Relaxed crystal structures

LaTa5N4 (P63/mmc), relaxed in r2SCAN:
{"group": "P6_3/mmc", "cell": {"a": 3.083, "c": 32.224}, "sites": [["La", "2c", "1/3", "2/3", 0.25], ["Ta", "2a", 0, 0, 0], ["Ta", "4e", 0, 0, 0.1555], ["Ta", "4f", "1/3", "2/3", 0.0721], ["N", "4f", "1/3", "2/3", 0.6125], ["N", "4f", "1/3", "2/3", 0.6937]]}

LaTa5N4 (C2/m), relaxed in r2SCAN:
{"group": "C2/m", "cell": {"a": 5.374, "b": 15.363, "c": 21.613, "beta": 90.05}, "sites": [["Ta", "4i", 0.33, 0, 0.0553], ["Ta", "8j", 0.3369, 0.2012, 0.055], ["Ta", "8j", 0.331, 0.3993, 0.0555], ["N", "4i", 0.0004, 0, 0.1117], ["N", "8j", 0.0049, 0.1999, 0.1038], ["N", "8j", -0.0024, 0.4005, 0.1078], ["La", "4i", 0.6627, 0, 0.193], ["La", "8j", 0.1693, 0.1284, 0.1944], ["N", "4i", 0.0019, 0, 0.2734], ["N", "8j", 0.0055, 0.2009, 0.2832], ["N", "8j", -0.0023, 0.3995, 0.278], ["Ta", "4i", 0.3298, 0, 0.3302], ["Ta", "8j", 0.3384, 0.2009, 0.3335], ["Ta", "8j", 0.3311, 0.3994, 0.3305], ["Ta", "4i", 0.6575, 0, 0.4411], ["Ta", "8j", 0.6727, 0.1982, 0.4426], ["Ta", "8j", 0.6649, 0.4007, 0.4416], ["N", "4h", 0, 0.1994, 0.5], ["N", "4h", 0, 0.4001, 0.5]]}

LaTa5N4 (I-4m2), relaxed in r2SCAN:
{"group": "I-4m2", "cell": {"a": 4.279, "c": 126.797}, "sites": [["Ta", "4f", 0, 0.5, -0.0006], ["Ta", "4e", 0, 0, 0.0168], ["Ta", "4e", 0, 0, 0.5153], ["Ta", "4f", 0, 0.5, 0.0338], ["Ta", "4f", 0, 0.5, 0.5321], ["Ta", "4e", 0, 0, 0.0485], ["Ta", "4e", 0, 0, 0.5503], ["Ta", "4f", 0, 0.5, 0.0651], ["Ta", "4f", 0, 0.5, 0.5668], ["Ta", "4e", 0, 0, 0.0833], ["Ta", "4e", 0, 0, 0.5817], ["Ta", "4f", 0, 0.5, 0.0998], ["Ta", "4f", 0, 0.5, 0.5981], ["Ta", "4e", 0, 0, 0.1153], ["Ta", "4e", 0, 0, 0.6162], ["Ta", "4f", 0, 0.5, 0.1325], ["Ta", "4f", 0, 0.5, 0.6329], ["N", "4f", 0, 0.5, 0.0166], ["N", "4e", 0, 0, 0.5328], ["N", "4f", 0, 0.5, 0.5494], ["N", "4e", 0, 0, 0.0659], ["N", "4f", 0, 0.5, 0.0824], ["N", "4e", 0, 0, 0.5991], ["N", "4f", 0, 0.5, 0.6154], ["Ta", "4e", 0, 0, 0.1502], ["N", "4f", 0, 0.5, 0.1486], ["N", "4f", 0, 0.5, 0.6489], ["N", "4e", 0, 0, 0.1654], ["La", "4e", 0, 0, 0.6612], ["La", "4e", 0, 0, 0.1838], ["N", "4e", 0, 0, 0.6809], ["Ta", "4e", 0, 0, 0.6957], ["N", "4f", 0, 0.5, 0.1981], ["N", "4f", 0, 0.5, 0.6981], ["La", "4e", 0, 0, 0.2112], ["N", "4f", 0, 0.5, 0.2251], ["N", "4f", 0, 0.5, 0.7251], ["Ta", "4e", 0, 0, 0.7273], ["N", "4e", 0, 0, 0.7422], ["La", "4e", 0, 0, 0.2387]]}

Ta2N (I41/amd), relaxed in r2SCAN:
{"group": "I4_1/amd", "origin": 1, "cell": {"a": 4.4, "c": 8.149}, "sites": [["N", "4a", 0, 0, 0], ["Ta", "8e", 0, 0, 0.2655]]}

LaTa5N4 (Pca21), relaxed in r2SCAN:
{"group": "Pca2_1", "cell": {"a": 6.05, "b": 35.766, "c": 5.395}, "sites": [["Ta", "4a", 0.1263, -0.0008, 0.319], ["N", "4a", 0.1281, 0.0343, -0.016], ["Ta", "4a", 0.1264, 0.0695, 0.65], ["Ta", "4a", 0.6258, 0.0678, 0.6498], ["N", "4a", 0.6276, 0.1029, -0.016], ["Ta", "4a", 0.1249, 0.1365, 0.3177], ["Ta", "4a", 0.6255, 0.1375, 0.3198], ["N", "4a", 0.1291, 0.1714, -0.0175], ["Ta", "4a", 0.13, 0.2075, 0.6585], ["Ta", "4a", 0.6292, 0.2047, 0.6509], ["Ta", "4a", 0.1218, 0.2759, 0.3333], ["Ta", "4a", 0.6279, 0.271, 0.3443], ["N", "4a", 0.128, 0.305, -0.0025], ["N", "4a", 0.6292, 0.3024, 0.011], ["La", "4a", 0.014, 0.3586, 0.7087], ["N", "4a", 0.2553, 0.4061, 0.9653], ["N", "4a", 0.7551, 0.4027, 0.9538], ["Ta", "4a", 0.5045, 0.4149, 0.7092], ["La", "4a", -0.0008, 0.4621, 0.7094], ["N", "4a", 0.5174, 0.469, 0.7095]]}

LaTa4N4 (I4/m), relaxed in r2SCAN:
{"group": "I4/m", "cell": {"a": 8.51, "c": 3.245}, "sites": [["La", "2a", 0, 0, 0], ["Ta", "8h", 0.3827, 0.169, 0], ["N", "8h", 0.221, 0.1042, 0.5]]}

LaTa5N4 (C2/m), relaxed in r2SCAN:
{"group": "C2/m", "cell": {"a": 11.868, "b": 3.231, "c": 14.989, "beta": 107.99}, "sites": [["La", "4i", 0.8318, 0, 0.2129], ["Ta", "4i", 0.5089, 0, 0.4006], ["Ta", "4i", 0.8247, 0, 0.4572], ["Ta", "4i", 0.1459, 0, 0.3058], ["Ta", "4i", 0.5224, 0, 0.124], ["Ta", "4i", 0.151, 0, 0.0242], ["N", "4i", 0.5162, 0, 0.2632], ["N", "4i", 0.3261, 0, 0.3527], ["N", "4i", 0.152, 0, 0.165], ["N", "4i", 0.3376, 0, 0.0742]]}

LaTa5N4 (Pmmm), relaxed in r2SCAN:
{"group": "Pmmm", "cell": {"a": 4.312, "b": 3.155, "c": 10.081}, "sites": [["La", "1a", 0, 0, 0], ["N", "1f", 0.5, 0.5, 0], ["Ta", "2t", 0.5, 0.5, 0.2039], ["N", "2r", 0, 0.5, 0.2042], ["Ta", "2q", 0, 0, 0.3512], ["Ta", "1h", 0.5, 0.5, 0.5], ["N", "1g", 0, 0.5, 0.5]]}

LaTa5N4 (C2/m), relaxed in r2SCAN:
{"group": "C2/m", "cell": {"a": 11.962, "b": 3.31, "c": 7.429, "beta": 109.83}, "sites": [["La", "2a", 0, 0, 0], ["Ta", "2c", 0, 0, 0.5], ["Ta", "4i", 0.6763, 0, 0.3729], ["Ta", "4i", 0.3119, 0, 0.1845], ["N", "4i", 0.6841, 0, 0.0967], ["N", "4i", 0.4922, 0, 0.2931]]}

LaTa5N4 (Cmcm), relaxed in r2SCAN:
{"group": "Cmcm", "cell": {"a": 3.305, "b": 15.645, "c": 10.706}, "sites": [["La", "4c", 0, 0.1672, 0.25], ["Ta", "4a", 0, 0, 0], ["Ta", "8f", 0, 0.3329, 0.0291], ["Ta", "4c", 0, 0.8557, 0.25], ["Ta", "4c", 0, 0.4888, 0.25], ["N", "8f", 0, 0.7591, 0.1113], ["N", "8f", 0, 0.5705, 0.0984]]}

LaTa5N4 (P21/m), relaxed in r2SCAN:
{"group": "P2_1/m", "cell": {"a": 8.498, "b": 3.226, "c": 10.535, "beta": 108.7}, "sites": [["La", "2e", 0.3351, 0.25, 0.2106], ["Ta", "2e", 0.7148, 0.75, 0.306], ["Ta", "2e", 0.6635, 0.25, 0.5124], ["Ta", "2e", 0.6606, 0.25, 0.0673], ["Ta", "2e", 0.0307, 0.25, 0.8801], ["Ta", "2e", 0.0178, 0.25, 0.3789], ["N", "2e", 0.518, 0.75, 0.3905], ["N", "2e", 0.5203, 0.75, 0.1216], ["N", "2e", 0.152, 0.75, 0.0208], ["N", "2e", 0.1506, 0.75, 0.3066]]}

LaTa5N4 (C2/m), relaxed in r2SCAN:
{"group": "C2/m", "cell": {"a": 11.842, "b": 3.264, "c": 22.351, "beta": 108.32}, "sites": [["La", "2a", 0, 0, 0], ["La", "4i", 0.6691, 0, 0.2866], ["Ta", "4i", 0.3118, 0, 0.061], ["Ta", "4i", 0.6844, 0, 0.1277], ["Ta", "4i", 0.9872, 0, 0.159], ["Ta", "4i", 0.3591, 0, 0.2262], ["Ta", "4i", 0.9824, 0, 0.3482], ["Ta", "4i", 0.3474, 0, 0.4126], ["Ta", "4i", 0.6634, 0, 0.4484], ["Ta", "2c", 0, 0, 0.5], ["N", "4i", 0.6821, 0, 0.0328], ["N", "4i", 0.4965, 0, 0.0936], ["N", "4i", 0.3552, 0, 0.3202], ["N", "4i", 0.1631, 0, 0.3801], ["N", "4i", 0.9884, 0, 0.2535], ["N", "4i", 0.175, 0, 0.1935]]}

LaTa5N4 (P2/m), relaxed in r2SCAN:
{"group": "P2/m", "cell": {"a": 8.436, "b": 3.247, "c": 15.837, "beta": 108.71}, "sites": [["La", "1a", 0, 0, 0], ["La", "2n", 0.6733, 0.5, 0.2829], ["Ta", "2m", 0.302, 0, 0.2236], ["Ta", "2m", 0.6683, 0, 0.0932], ["Ta", "2n", 0.3681, 0.5, 0.0701], ["Ta", "2n", -0.0104, 0.5, 0.1864], ["Ta", "2m", 0.0448, 0, 0.3453], ["Ta", "2m", 0.6704, 0, 0.4644], ["Ta", "2n", 0.3491, 0.5, 0.3897], ["Ta", "1f", 0, 0.5, 0.5], ["N", "2n", 0.178, 0.5, 0.1301], ["N", "2n", 0.81, 0.5, 0.0558], ["N", "2m", 0.8663, 0, 0.4112], ["N", "2m", 0.4898, 0, 0.1615], ["N", "2m", 0.4871, 0, 0.3446], ["N", "2m", 0.8506, 0, 0.2209]]}
